Relaxed point defects in ZnTiO3 (R-3)

Each is one defect in a periodic cell, named by the atoms that it adds and removes. Nearby atoms may have rearranged, and its site needn't be the most stable one. Unless it was free, the lattice is the bulk crystal's, which may come from another functional.

Cr in place of one Zn atom (CrO48Ti16Zn15, charge -2, atomic moments summing to 3.6 μB), loosely relaxed in r2SCAN:
80
Lattice="-5.0711 -8.7833 0 -10.1421 0 0 -5.0711 -2.9278 -9.2494" pbc="T T T"
Ti -15.203 -8.769 -8.991
Ti -10.148 -8.782 -8.979
Ti -12.693 -4.387 -8.981
Ti -7.603 -4.369 -8.985
O -14.221 -10.17 -8.151
O -9.195 -10.216 -8.152
O -16.9 -8.946 -8.154
O -11.838 -8.929 -8.15
O -6.621 -5.779 -8.154
O -14.392 -4.483 -8.159
O -9.435 -7.25 -8.136
O -14.503 -7.232 -8.137
O -11.692 -5.756 -8.135
O -9.281 -4.55 -8.142
O -6.824 -2.858 -8.147
O -11.962 -2.844 -8.142
Zn -12.671 -7.306 -7.307
Zn -7.603 -7.319 -7.318
Zn -10.135 -2.932 -7.311
Cr -5.07 -2.924 -7.17
Zn -17.711 -10.244 -6.568
Zn -12.696 -10.213 -6.564
Zn -15.223 -5.879 -6.567
Zn -10.137 -5.853 -6.56
O -10.828 -10.36 -5.777
O -5.891 -4.195 -5.777
O -13.7 -3.004 -5.773
O -15.9 -10.315 -5.725
O -13.535 -8.611 -5.72
O -8.428 -8.644 -5.738
O -16.194 -7.412 -5.727
O -11.128 -7.398 -5.725
O -13.402 -5.935 -5.728
O -8.305 -5.936 -5.726
O -10.981 -4.227 -5.726
O -8.579 -2.979 -5.736
Ti -15.216 -8.78 -4.881
Ti -10.124 -8.776 -4.894
Ti -12.679 -4.395 -4.888
Ti -7.616 -4.38 -4.888
Ti -12.668 -7.317 -4.358
Ti -7.618 -7.323 -4.364
Ti -10.131 -2.942 -4.362
Ti -5.067 -2.933 -4.326
O -11.706 -8.715 -3.541
O -6.62 -8.693 -3.519
O -14.355 -7.481 -3.518
O -9.293 -7.477 -3.515
O -11.97 -5.787 -3.516
O -6.884 -5.787 -3.549
O -9.156 -4.311 -3.505
O -4.084 -4.329 -3.519
O -11.831 -3.07 -3.549
O -6.772 -3.082 -3.524
O -9.441 -1.395 -3.522
O -4.351 -1.381 -3.531
Zn -10.141 -5.859 -2.675
Zn -5.076 -5.867 -2.675
Zn -7.613 -1.464 -2.678
Zn -2.526 -1.463 -2.682
Zn -15.22 -8.78 -1.93
Zn -10.151 -8.791 -1.948
Zn -12.694 -4.39 -1.942
Zn -7.616 -4.391 -1.938
O -13.38 -8.855 -1.12
O -8.325 -8.863 -1.1
O -10.993 -7.17 -1.097
O -5.922 -7.152 -1.105
O -13.662 -5.939 -1.081
O -8.602 -5.938 -1.106
O -10.868 -4.465 -1.116
O -5.783 -4.458 -1.11
O -8.459 -2.767 -1.079
O -3.397 -2.773 -1.099
O -11.136 -1.552 -1.118
O -6.055 -1.547 -1.1
Ti -12.675 -7.332 -0.265
Ti -7.599 -7.328 -0.255
Ti -10.16 -2.94 -0.264
Ti -5.077 -2.932 -0.265

Cr in place of one Zn atom (CrO48Ti16Zn15, charge +1, atomic moments summing to 2.7 μB), loosely relaxed in r2SCAN:
80
Lattice="-5.0711 -8.7833 0 -10.1421 0 0 -5.0711 -2.9278 -9.2494" pbc="T T T"
Ti -15.209 -8.791 -8.969
Ti -10.137 -8.803 -8.962
Ti -12.685 -4.397 -8.959
Ti -7.592 -4.394 -8.961
O -14.214 -10.167 -8.155
O -16.9 -8.964 -8.156
O -11.83 -8.952 -8.157
O -14.517 -7.24 -8.157
O -6.617 -5.782 -8.154
O -11.971 -2.855 -8.157
O -9.217 -10.251 -8.137
O -9.445 -7.264 -8.149
O -11.698 -5.766 -8.146
O -9.274 -4.56 -8.15
O -14.4 -4.466 -8.139
O -6.8 -2.873 -8.14
Zn -12.675 -7.323 -7.324
Zn -7.609 -7.331 -7.325
Zn -10.134 -2.94 -7.324
Cr -5.07 -2.932 -7.142
Zn -17.714 -10.244 -6.565
Zn -12.695 -10.231 -6.566
Zn -15.216 -5.888 -6.567
Zn -10.136 -5.861 -6.573
O -10.807 -10.363 -5.79
O -5.904 -4.191 -5.79
O -13.703 -3.028 -5.793
O -15.896 -10.329 -5.725
O -13.529 -8.617 -5.724
O -8.453 -8.633 -5.733
O -16.199 -7.42 -5.727
O -11.117 -7.418 -5.738
O -13.38 -5.934 -5.734
O -8.298 -5.928 -5.734
O -10.998 -4.237 -5.735
O -8.581 -3.016 -5.737
Ti -15.209 -8.787 -4.896
Ti -10.128 -8.767 -4.916
Ti -12.664 -4.415 -4.918
Ti -7.624 -4.393 -4.917
Ti -12.676 -7.34 -4.35
Ti -7.59 -7.323 -4.35
Ti -10.145 -2.929 -4.349
Ti -5.067 -2.935 -4.288
O -11.683 -8.719 -3.553
O -6.894 -5.771 -3.555
O -11.84 -3.093 -3.558
O -6.62 -8.696 -3.523
O -14.351 -7.489 -3.526
O -9.289 -7.495 -3.547
O -11.978 -5.781 -3.549
O -9.149 -4.312 -3.544
O -4.087 -4.316 -3.531
O -6.755 -3.09 -3.532
O -9.442 -1.4 -3.526
O -4.361 -1.395 -3.533
Zn -10.139 -5.865 -2.706
Zn -5.074 -5.873 -2.681
Zn -7.608 -1.459 -2.678
Zn -2.519 -1.473 -2.68
Zn -15.206 -8.788 -1.917
Zn -10.124 -8.796 -1.929
Zn -12.684 -4.406 -1.933
Zn -7.601 -4.381 -1.93
O -13.361 -8.87 -1.112
O -8.293 -8.859 -1.069
O -10.987 -7.165 -1.11
O -5.92 -7.151 -1.115
O -13.657 -5.958 -1.074
O -8.587 -5.945 -1.114
O -10.841 -4.475 -1.111
O -5.768 -4.474 -1.094
O -8.464 -2.767 -1.07
O -3.381 -2.774 -1.096
O -11.131 -1.564 -1.118
O -6.05 -1.555 -1.098
Ti -12.658 -7.34 -0.291
Ti -7.598 -7.298 -0.293
Ti -10.163 -2.939 -0.292
Ti -5.068 -2.93 -0.284

Cr in place of one Zn atom (CrO48Ti16Zn15, charge +3, atomic moments summing to 0.9 μB), loosely relaxed in r2SCAN:
80
Lattice="-5.0711 -8.7833 0 -10.1421 0 0 -5.0711 -2.9278 -9.2494" pbc="T T T"
Ti -10.23 -8.658 -9.099
Ti -15.198 -8.77 -8.951
Ti -12.664 -4.372 -8.98
Ti -7.572 -4.426 -8.984
O -14.195 -10.162 -8.162
O -16.915 -8.983 -8.175
O -11.837 -8.952 -8.165
O -14.521 -7.216 -8.155
O -9.409 -10.43 -8.075
O -9.459 -7.258 -8.147
O -6.609 -5.793 -8.148
O -11.706 -5.729 -8.133
O -9.261 -4.547 -8.147
O -14.457 -4.347 -8.087
O -6.669 -2.93 -8.053
O -11.998 -2.807 -8.143
Zn -12.672 -7.31 -7.311
Zn -7.621 -7.348 -7.323
Zn -10.129 -2.93 -7.312
Cr -5.029 -2.89 -7.218
Zn -17.646 -10.268 -6.497
Zn -12.697 -10.222 -6.541
Zn -15.239 -5.9 -6.529
Zn -10.131 -5.87 -6.53
O -10.801 -10.407 -5.814
O -8.451 -8.676 -5.774
O -5.89 -4.179 -5.788
O -13.741 -3.046 -5.835
O -15.852 -10.347 -5.725
O -13.524 -8.613 -5.727
O -16.206 -7.445 -5.73
O -11.113 -7.437 -5.74
O -13.391 -5.94 -5.746
O -8.288 -5.942 -5.737
O -11.003 -4.241 -5.74
O -8.571 -3.025 -5.744
Ti -15.195 -8.791 -4.884
Ti -10.11 -8.782 -4.931
Ti -12.659 -4.443 -4.922
Ti -7.624 -4.398 -4.932
Ti -12.661 -7.362 -4.356
Ti -7.572 -7.329 -4.354
Ti -5.077 -2.954 -4.28
Ti -10.143 -2.934 -4.341
O -11.674 -8.737 -3.558
O -9.285 -7.518 -3.569
O -11.982 -5.786 -3.56
O -6.891 -5.783 -3.552
O -11.849 -3.102 -3.57
O -6.615 -8.703 -3.52
O -14.337 -7.513 -3.521
O -9.141 -4.321 -3.544
O -4.086 -4.326 -3.516
O -6.76 -3.091 -3.516
O -9.449 -1.41 -3.511
O -4.356 -1.408 -3.535
Zn -5.068 -5.905 -2.76
Zn -10.136 -5.874 -2.749
Zn -2.504 -1.48 -2.706
Zn -7.622 -1.445 -2.698
Zn -10.079 -8.807 -1.969
Zn -7.636 -4.345 -1.968
Zn -15.213 -8.786 -1.912
Zn -12.702 -4.409 -1.943
O -13.378 -8.852 -1.076
O -10.958 -7.163 -1.148
O -5.919 -7.145 -1.101
O -8.591 -5.925 -1.121
O -10.848 -4.479 -1.111
O -5.805 -4.432 -1.065
O -3.381 -2.765 -1.07
O -11.141 -1.567 -1.112
O -6.057 -1.509 -1.063
O -8.273 -8.853 -1.025
O -13.67 -5.965 -1.024
O -8.471 -2.736 -1.029
Ti -12.572 -7.325 -0.333
Ti -7.628 -7.256 -0.302
Ti -10.186 -2.959 -0.301
Ti -5.054 -2.849 -0.225

Cr in place of one Zn atom (CrO114Ti38Zn37, charge -1, atomic moments summing to 4.5 μB), relaxed in r2SCAN:
190
Lattice="7.6066 10.2472 4.6247 12.6776 -1.4639 -4.6247 -5.0711 11.7111 -4.6247" pbc="T T T"
O 8.427 8.688 -8.155
O 5.847 10.317 -8.157
O 8.546 11.739 -8.156
Cr 7.605 10.249 -7.164
Zn 7.597 7.3 -6.556
Zn 5.057 11.73 -6.554
Zn 10.164 11.712 -6.56
O 6.778 8.976 -5.769
O 9.126 10.165 -5.765
O 6.918 11.602 -5.767
O 9.287 4.543 -5.725
O 6.623 5.753 -5.724
O 11.696 5.767 -5.724
O 4.374 7.236 -5.725
O 9.425 7.228 -5.734
O 1.683 8.945 -5.723
O 11.831 8.952 -5.725
O 4.081 10.185 -5.733
O 1.828 11.645 -5.724
O 11.989 11.642 -5.723
O 4.207 13.346 -5.722
O 9.315 13.33 -5.733
O 6.615 14.551 -5.723
O 11.706 14.553 -5.724
O 9.441 16.028 -5.723
Ti 7.607 4.382 -4.9
Ti 12.672 4.384 -4.901
Ti -0.004 8.793 -4.9
Ti 5.063 8.791 -4.902
Ti 10.139 8.774 -4.903
Ti 2.527 13.181 -4.899
Ti 7.62 13.176 -4.902
Ti 12.685 13.18 -4.9
Ti 10.151 17.565 -4.901
Ti 10.14 5.861 -4.351
Ti 2.544 10.245 -4.353
Ti 10.134 14.633 -4.353
Ti 12.689 1.453 -4.346
Ti 5.071 5.857 -4.349
Ti -2.554 10.243 -4.346
Ti 7.607 10.246 -4.32
Ti 12.673 10.247 -4.347
Ti 5.073 14.636 -4.347
Ti 12.68 19.05 -4.348
O 8.596 0.076 -3.526
O 10.988 1.301 -3.528
O 8.308 2.992 -3.522
O 13.377 3.002 -3.522
O 6.053 4.473 -3.525
O 11.123 4.479 -3.528
O 3.386 5.69 -3.523
O 8.46 5.683 -3.524
O 13.532 5.692 -3.524
O 0.698 7.393 -3.523
O 5.788 7.388 -3.537
O 10.849 7.392 -3.522
O -1.553 8.874 -3.521
O 3.514 8.868 -3.518
O 8.594 8.857 -3.523
O 13.662 8.87 -3.523
O 0.852 10.085 -3.529
O 5.91 10.087 -3.521
O 10.991 10.101 -3.534
O -1.833 11.795 -3.53
O 3.226 11.791 -3.524
O 8.316 11.798 -3.522
O 13.384 11.786 -3.524
O 0.973 13.268 -3.522
O 6.041 13.253 -3.533
O 11.133 13.269 -3.525
O -1.696 14.478 -3.526
O 3.383 14.48 -3.523
O 8.458 14.483 -3.52
O 13.538 14.483 -3.523
O 5.769 16.181 -3.523
O 10.843 16.177 -3.529
O 15.921 16.188 -3.527
O 13.667 17.649 -3.531
O 8.589 17.657 -3.523
O 10.996 18.867 -3.522
Zn 5.072 2.926 -2.692
Zn 10.149 2.925 -2.692
Zn 15.207 2.929 -2.684
Zn -2.533 7.323 -2.683
Zn 2.534 7.318 -2.688
Zn 7.61 7.312 -2.688
Zn 12.68 7.318 -2.688
Zn -0.006 11.706 -2.694
Zn 5.062 11.712 -2.69
Zn 10.146 11.72 -2.69
Zn 15.215 11.713 -2.69
Zn 2.533 16.104 -2.692
Zn 7.606 16.106 -2.689
Zn 12.677 16.113 -2.695
Zn 10.144 20.489 -2.683
Zn 5.067 0.006 -1.936
Zn 2.526 4.388 -1.937
Zn 7.604 4.388 -1.939
Zn 12.676 4.386 -1.933
Zn -0.003 8.786 -1.933
Zn 5.069 8.784 -1.944
Zn 10.144 8.786 -1.945
Zn 15.22 8.776 -1.938
Zn 2.533 13.18 -1.938
Zn 7.605 13.175 -1.945
Zn 12.682 13.174 -1.939
Zn 17.745 13.167 -1.935
Zn 0.007 17.567 -1.936
Zn 5.072 17.576 -1.935
Zn 10.146 17.568 -1.934
O 4.215 1.63 -1.102
O 1.551 2.841 -1.097
O 6.615 2.843 -1.098
O -0.706 4.319 -1.103
O 4.363 4.32 -1.101
O 9.437 4.321 -1.1
O 1.681 6.017 -1.099
O 6.754 6.016 -1.101
O 11.826 6.017 -1.099
O 16.896 6.012 -1.102
O 4.09 7.23 -1.101
O 9.162 7.233 -1.097
O 14.232 7.23 -1.1
O 1.835 8.708 -1.099
O 6.904 8.711 -1.099
O 11.977 8.71 -1.101
O 17.048 8.706 -1.099
O 4.217 10.41 -1.097
O 9.287 10.41 -1.099
O 14.362 10.401 -1.1
O 1.557 11.624 -1.1
O 6.625 11.623 -1.098
O 11.696 11.624 -1.101
O 16.764 11.618 -1.1
O 4.369 13.102 -1.099
O 9.44 13.103 -1.096
O 14.514 13.091 -1.099
O 1.689 14.807 -1.098
O 6.753 14.8 -1.1
O 11.825 14.795 -1.099
O 4.095 16.02 -1.1
O 9.159 16.015 -1.098
O 1.839 17.493 -1.102
O 6.907 17.495 -1.098
O 4.221 19.195 -1.095
O 6.629 20.409 -1.103
Ti 2.529 1.457 -0.273
Ti 5.071 5.854 -0.281
Ti 10.143 5.853 -0.28
Ti 2.532 10.248 -0.279
Ti 7.606 10.247 -0.276
Ti 12.68 10.248 -0.281
Ti 17.757 10.243 -0.269
Ti 5.07 14.641 -0.281
Ti 10.145 14.641 -0.28
Ti 2.531 19.04 -0.271
Ti 5.059 2.928 0.276
Ti 2.532 7.316 0.278
Ti 7.608 7.32 0.278
Ti 12.682 7.318 0.278
Ti 5.07 11.711 0.279
Ti 10.142 11.711 0.278
Ti 15.219 11.702 0.276
Ti 2.541 16.112 0.277
Ti 7.605 16.108 0.278
O 5.768 4.467 1.095
O 3.516 5.943 1.098
O 8.589 5.946 1.1
O 5.925 7.155 1.095
O 10.996 7.161 1.096
O 3.239 8.855 1.096
O 8.309 8.857 1.097
O 13.379 8.857 1.099
O 6.051 10.335 1.098
O 11.125 10.337 1.095
O 3.39 11.548 1.1
O 13.532 11.546 1.095
O 8.46 11.551 1.098
O 10.841 13.248 1.1
O 5.769 13.25 1.096
O 3.519 14.73 1.095
O 8.585 14.727 1.096
O 5.924 15.942 1.098
Zn 5.072 8.779 1.939
Zn 10.146 8.785 1.94
Zn 7.603 13.178 1.94
Zn 7.605 10.25 2.703
O 6.62 8.69 3.509
O 9.448 10.172 3.509
O 6.751 11.882 3.511

Cr in place of one Zn atom (CrO48Ti16Zn15, charge +4), loosely relaxed in HSE06:
80
Lattice="-5.0711 -8.7833 0 -10.1421 0 0 -5.0711 -2.9278 -9.2494" pbc="T T T"
Ti -10.244 -8.688 -9.092
Ti -7.634 -4.526 -9.09
Ti -12.546 -4.35 -9.091
Ti -15.215 -8.78 -8.932
O -14.186 -10.143 -8.175
O -16.909 -8.992 -8.172
O -11.85 -8.981 -8.168
O -9.476 -7.272 -8.152
O -14.547 -7.209 -8.173
O -6.581 -5.768 -8.165
O -11.7 -5.722 -8.152
O -9.248 -4.57 -8.152
O -11.997 -2.815 -8.166
O -9.419 -10.413 -7.985
O -14.45 -4.2 -7.98
O -6.554 -2.951 -7.976
Zn -12.687 -7.297 -7.316
Zn -7.621 -7.339 -7.316
Zn -10.118 -2.929 -7.317
Cr -5.068 -2.925 -7.263
Zn -17.664 -10.266 -6.465
Zn -12.701 -10.165 -6.466
Zn -15.27 -5.916 -6.466
Zn -10.142 -5.855 -6.48
O -10.796 -10.394 -5.773
O -8.467 -8.642 -5.757
O -13.392 -5.91 -5.758
O -5.883 -4.157 -5.769
O -13.745 -3.018 -5.774
O -8.564 -3.012 -5.759
O -15.852 -10.328 -5.717
O -13.553 -8.565 -5.717
O -16.231 -7.454 -5.717
O -11.125 -7.438 -5.734
O -8.28 -5.916 -5.731
O -11.019 -4.212 -5.733
Ti -15.213 -8.782 -4.872
Ti -10.111 -8.769 -4.934
Ti -12.68 -4.424 -4.935
Ti -7.632 -4.372 -4.935
Ti -12.67 -7.347 -4.351
Ti -7.585 -7.301 -4.35
Ti -10.166 -2.919 -4.35
Ti -5.071 -2.928 -4.278
O -11.686 -8.704 -3.56
O -9.286 -7.508 -3.569
O -12.002 -5.772 -3.57
O -6.904 -5.769 -3.561
O -9.14 -4.286 -3.567
O -11.837 -3.093 -3.564
O -6.616 -8.662 -3.521
O -14.336 -7.506 -3.523
O -4.088 -4.307 -3.517
O -6.757 -3.086 -3.517
O -9.475 -1.398 -3.522
O -4.368 -1.388 -3.518
Zn -10.142 -5.854 -2.789
Zn -5.082 -5.9 -2.774
Zn -2.492 -1.453 -2.773
Zn -7.64 -1.432 -2.772
Zn -10.062 -8.791 -1.98
Zn -12.727 -4.454 -1.98
Zn -7.637 -4.316 -1.981
Zn -15.214 -8.782 -1.908
O -13.365 -8.851 -1.069
O -10.957 -7.156 -1.127
O -5.934 -7.147 -1.07
O -8.609 -5.908 -1.131
O -10.863 -4.497 -1.134
O -11.126 -1.565 -1.071
O -8.247 -8.849 -0.979
O -13.684 -5.997 -0.984
O -5.803 -4.451 -1.045
O -3.384 -2.798 -1.045
O -8.494 -2.715 -0.983
O -6.024 -1.529 -1.045
Ti -12.556 -7.325 -0.328
Ti -7.662 -7.206 -0.331
Ti -10.211 -3.032 -0.331
Ti -5.07 -2.926 -0.161

Cr in place of one Zn atom (CrO48Ti16Zn15, charge +3, atomic moments summing to 0.9 μB), loosely relaxed in HSE06:
80
Lattice="-5.0711 -8.7833 0 -10.1421 0 0 -5.0711 -2.9278 -9.2494" pbc="T T T"
Ti -10.243 -8.626 -9.123
Ti -12.669 -4.368 -8.978
Ti -7.57 -4.424 -8.981
Ti -15.192 -8.764 -8.946
O -14.189 -10.146 -8.168
O -16.9 -8.999 -8.182
O -11.825 -8.951 -8.183
O -9.471 -7.252 -8.159
O -14.531 -7.221 -8.158
O -6.614 -5.789 -8.167
O -9.254 -4.549 -8.155
O -12.009 -2.806 -8.159
O -11.708 -5.711 -8.143
O -14.46 -4.347 -8.08
O -9.443 -10.45 -8.042
O -6.667 -2.948 -8.04
Zn -7.621 -7.353 -7.335
Zn -12.671 -7.309 -7.317
Zn -10.129 -2.925 -7.321
Cr -5.03 -2.896 -7.221
Zn -17.641 -10.277 -6.473
Zn -12.693 -10.23 -6.53
Zn -15.241 -5.895 -6.516
Zn -10.134 -5.868 -6.522
O -10.797 -10.412 -5.803
O -8.458 -8.669 -5.771
O -5.9 -4.176 -5.77
O -13.75 -3.062 -5.83
O -15.843 -10.343 -5.714
O -13.529 -8.611 -5.716
O -16.203 -7.456 -5.72
O -11.111 -7.45 -5.734
O -13.376 -5.942 -5.737
O -8.279 -5.937 -5.734
O -11.016 -4.234 -5.732
O -8.581 -3.04 -5.734
Ti -15.193 -8.792 -4.88
Ti -10.106 -8.786 -4.934
Ti -12.66 -4.45 -4.918
Ti -7.627 -4.399 -4.933
Ti -12.658 -7.367 -4.358
Ti -7.57 -7.327 -4.36
Ti -5.081 -2.954 -4.289
Ti -10.147 -2.931 -4.34
O -11.672 -8.725 -3.568
O -9.277 -7.527 -3.584
O -11.992 -5.79 -3.566
O -6.903 -5.791 -3.563
O -9.139 -4.309 -3.553
O -11.84 -3.107 -3.577
O -6.613 -8.69 -3.532
O -14.325 -7.523 -3.529
O -4.084 -4.317 -3.526
O -6.753 -3.1 -3.524
O -9.458 -1.414 -3.517
O -4.365 -1.412 -3.548
Zn -10.133 -5.873 -2.767
Zn -5.071 -5.911 -2.778
Zn -2.503 -1.478 -2.717
Zn -7.62 -1.443 -2.707
Zn -10.069 -8.811 -1.97
Zn -7.642 -4.339 -1.966
Zn -15.214 -8.786 -1.899
Zn -12.708 -4.411 -1.934
O -13.363 -8.847 -1.073
O -10.95 -7.155 -1.149
O -5.925 -7.129 -1.099
O -8.59 -5.932 -1.112
O -10.84 -4.477 -1.105
O -5.797 -4.415 -1.068
O -3.39 -2.752 -1.063
O -11.146 -1.58 -1.101
O -6.06 -1.514 -1.051
O -8.257 -8.843 -1.012
O -13.668 -5.985 -0.995
O -8.484 -2.728 -1.011
Ti -12.545 -7.331 -0.348
Ti -7.625 -7.25 -0.306
Ti -10.192 -2.968 -0.302
Ti -5.049 -2.836 -0.223

Cr in place of one Zn atom (CrO48Ti16Zn15, charge +2, atomic moments summing to 1.8 μB), loosely relaxed in HSE06:
80
Lattice="-5.0711 -8.7833 0 -10.1421 0 0 -5.0711 -2.9278 -9.2494" pbc="T T T"
Ti -15.219 -8.783 -8.959
Ti -10.172 -8.776 -8.985
Ti -7.596 -4.452 -8.988
Ti -12.687 -4.38 -8.961
O -14.196 -10.155 -8.166
O -16.903 -8.991 -8.161
O -11.832 -8.959 -8.164
O -14.531 -7.24 -8.164
O -6.621 -5.789 -8.163
O -11.699 -5.744 -8.155
O -9.253 -4.571 -8.153
O -11.978 -2.854 -8.161
O -9.303 -10.358 -8.111
O -9.467 -7.283 -8.149
O -14.42 -4.417 -8.139
O -6.671 -2.921 -8.093
Zn -12.676 -7.31 -7.323
Zn -7.616 -7.344 -7.323
Zn -10.125 -2.935 -7.332
Cr -5.088 -2.903 -7.191
Zn -15.219 -5.884 -6.554
Zn -17.694 -10.258 -6.528
Zn -12.704 -10.205 -6.535
Zn -10.134 -5.855 -6.548
O -10.793 -10.366 -5.818
O -5.89 -4.152 -5.822
O -13.746 -3.043 -5.824
O -15.875 -10.324 -5.715
O -13.538 -8.594 -5.711
O -8.457 -8.633 -5.738
O -16.2 -7.427 -5.716
O -11.114 -7.427 -5.729
O -13.37 -5.93 -5.729
O -8.281 -5.916 -5.727
O -11.017 -4.224 -5.731
O -8.578 -3.023 -5.745
Ti -15.21 -8.78 -4.885
Ti -10.117 -8.757 -4.922
Ti -12.668 -4.424 -4.92
Ti -7.628 -4.381 -4.926
Ti -7.579 -7.313 -4.351
Ti -10.154 -2.92 -4.351
Ti -12.674 -7.344 -4.344
Ti -5.065 -2.931 -4.301
O -11.677 -8.712 -3.568
O -9.279 -7.501 -3.565
O -11.994 -5.774 -3.558
O -6.893 -5.769 -3.567
O -9.139 -4.299 -3.569
O -11.837 -3.096 -3.571
O -6.617 -8.678 -3.529
O -14.338 -7.498 -3.524
O -4.088 -4.299 -3.54
O -6.743 -3.094 -3.549
O -9.455 -1.404 -3.532
O -4.368 -1.398 -3.546
Zn -10.138 -5.859 -2.735
Zn -5.069 -5.878 -2.7
Zn -7.612 -1.455 -2.696
Zn -2.511 -1.467 -2.704
Zn -15.211 -8.786 -1.898
Zn -10.108 -8.803 -1.931
Zn -12.688 -4.417 -1.921
Zn -7.6 -4.371 -1.944
O -13.345 -8.873 -1.105
O -10.991 -7.164 -1.108
O -5.934 -7.144 -1.089
O -8.59 -5.95 -1.115
O -10.829 -4.479 -1.094
O -5.764 -4.479 -1.064
O -8.471 -2.761 -1.05
O -3.385 -2.772 -1.064
O -11.138 -1.586 -1.114
O -6.05 -1.565 -1.08
O -8.27 -8.855 -1.025
O -13.663 -5.985 -1.028
Ti -12.628 -7.354 -0.3
Ti -7.625 -7.271 -0.299
Ti -10.16 -2.942 -0.295
Ti -5.084 -2.92 -0.26

Cr in place of one Zn atom (CrO48Ti16Zn15, charge +1, atomic moments summing to 2.7 μB), loosely relaxed in HSE06:
80
Lattice="-5.0711 -8.7833 0 -10.1421 0 0 -5.0711 -2.9278 -9.2494" pbc="T T T"
Ti -15.211 -8.789 -8.968
Ti -10.134 -8.802 -8.963
Ti -12.691 -4.392 -8.961
Ti -7.591 -4.384 -8.962
O -14.213 -10.153 -8.164
O -16.892 -8.971 -8.165
O -11.82 -8.96 -8.167
O -9.453 -7.269 -8.156
O -14.525 -7.246 -8.164
O -6.616 -5.765 -8.165
O -11.699 -5.75 -8.158
O -9.265 -4.565 -8.159
O -11.981 -2.861 -8.164
O -9.224 -10.249 -8.142
O -14.399 -4.461 -8.141
O -6.792 -2.877 -8.139
Zn -12.673 -7.321 -7.335
Zn -7.606 -7.328 -7.335
Zn -10.134 -2.937 -7.335
Cr -5.064 -2.932 -7.132
Zn -17.717 -10.243 -6.56
Zn -12.698 -10.234 -6.561
Zn -15.215 -5.89 -6.562
Zn -10.138 -5.862 -6.569
O -10.801 -10.364 -5.79
O -5.906 -4.184 -5.788
O -13.705 -3.038 -5.789
O -15.89 -10.326 -5.72
O -13.535 -8.61 -5.717
O -8.462 -8.623 -5.727
O -16.199 -7.432 -5.719
O -11.116 -7.433 -5.727
O -13.368 -5.929 -5.728
O -8.29 -5.923 -5.727
O -11.006 -4.229 -5.727
O -8.583 -3.033 -5.727
Ti -15.21 -8.792 -4.896
Ti -10.126 -8.776 -4.917
Ti -12.666 -4.416 -4.918
Ti -7.619 -4.397 -4.917
Ti -7.589 -7.323 -4.352
Ti -10.147 -2.921 -4.35
Ti -12.679 -7.335 -4.35
Ti -5.066 -2.932 -4.294
O -11.684 -8.705 -3.565
O -9.285 -7.501 -3.56
O -11.985 -5.782 -3.556
O -6.902 -5.779 -3.563
O -9.147 -4.299 -3.559
O -11.831 -3.101 -3.565
O -6.62 -8.685 -3.535
O -14.345 -7.497 -3.535
O -4.086 -4.302 -3.539
O -6.745 -3.098 -3.541
O -9.45 -1.403 -3.533
O -4.371 -1.4 -3.539
Zn -10.137 -5.862 -2.711
Zn -5.074 -5.873 -2.687
Zn -7.607 -1.458 -2.687
Zn -2.518 -1.472 -2.687
Zn -15.21 -8.79 -1.91
Zn -10.128 -8.796 -1.921
Zn -12.685 -4.404 -1.921
Zn -7.602 -4.386 -1.923
O -13.355 -8.866 -1.107
O -8.287 -8.856 -1.064
O -10.999 -7.156 -1.1
O -5.928 -7.144 -1.104
O -13.657 -5.971 -1.064
O -8.586 -5.962 -1.1
O -10.83 -4.467 -1.1
O -5.759 -4.471 -1.086
O -8.469 -2.761 -1.063
O -3.389 -2.763 -1.085
O -11.133 -1.577 -1.106
O -6.053 -1.57 -1.087
Ti -12.662 -7.344 -0.286
Ti -7.595 -7.31 -0.287
Ti -10.157 -2.937 -0.288
Ti -5.067 -2.935 -0.282

Cr in place of one Zn atom (CrO48Ti16Zn15, atomic moments summing to 3.5 μB), loosely relaxed in HSE06:
80
Lattice="-5.0711 -8.7833 0 -10.1421 0 0 -5.0711 -2.9278 -9.2494" pbc="T T T"
Ti -15.219 -8.79 -8.97
Ti -10.144 -8.797 -8.964
Ti -12.686 -4.417 -8.976
Ti -7.603 -4.388 -8.968
O -14.237 -10.154 -8.16
O -9.2 -10.2 -8.161
O -16.9 -8.961 -8.159
O -11.824 -8.958 -8.155
O -14.524 -7.266 -8.161
O -9.453 -7.266 -8.159
O -11.682 -5.767 -8.16
O -6.616 -5.765 -8.164
O -14.33 -4.611 -8.178
O -9.281 -4.566 -8.163
O -11.998 -2.86 -8.159
O -6.922 -2.852 -8.171
Zn -12.676 -7.315 -7.325
Zn -7.61 -7.32 -7.332
Zn -10.151 -2.936 -7.336
Cr -5.094 -2.92 -7.202
Zn -17.731 -10.235 -6.553
Zn -12.697 -10.225 -6.553
Zn -15.213 -5.87 -6.558
Zn -10.142 -5.846 -6.563
O -5.918 -4.176 -5.78
O -15.893 -10.313 -5.714
O -10.858 -10.283 -5.661
O -13.538 -8.6 -5.71
O -8.465 -8.606 -5.716
O -16.194 -7.416 -5.719
O -11.127 -7.403 -5.712
O -13.374 -5.916 -5.714
O -8.29 -5.913 -5.724
O -11.006 -4.216 -5.718
O -13.667 -3 -5.71
O -8.583 -3.02 -5.726
Ti -15.212 -8.775 -4.9
Ti -10.144 -8.755 -4.894
Ti -12.68 -4.386 -4.905
Ti -7.606 -4.381 -4.919
Ti -7.6 -7.318 -4.351
Ti -12.68 -7.314 -4.34
Ti -10.142 -2.922 -4.35
Ti -5.062 -2.9 -4.307
O -6.903 -5.771 -3.562
O -9.148 -4.294 -3.555
O -11.693 -8.666 -3.521
O -6.621 -8.678 -3.535
O -14.353 -7.484 -3.531
O -9.275 -7.473 -3.536
O -11.991 -5.774 -3.534
O -4.091 -4.289 -3.53
O -11.81 -3.094 -3.536
O -6.741 -3.097 -3.537
O -9.45 -1.391 -3.539
O -4.366 -1.377 -3.515
Zn -5.075 -5.856 -2.693
Zn -10.144 -5.844 -2.696
Zn -7.607 -1.459 -2.697
Zn -2.516 -1.466 -2.685
Zn -15.211 -8.78 -1.915
Zn -10.138 -8.784 -1.92
Zn -12.68 -4.402 -1.914
Zn -7.601 -4.4 -1.933
O -13.364 -8.867 -1.097
O -8.295 -8.859 -1.094
O -11.01 -7.16 -1.09
O -5.939 -7.148 -1.101
O -13.664 -5.965 -1.074
O -8.594 -5.957 -1.096
O -10.828 -4.472 -1.093
O -5.761 -4.471 -1.09
O -8.459 -2.768 -1.113
O -3.393 -2.768 -1.09
O -11.121 -1.564 -1.096
O -6.046 -1.573 -1.101
Ti -12.676 -7.341 -0.275
Ti -7.611 -7.322 -0.282
Ti -10.131 -2.927 -0.281
Ti -5.07 -2.933 -0.287
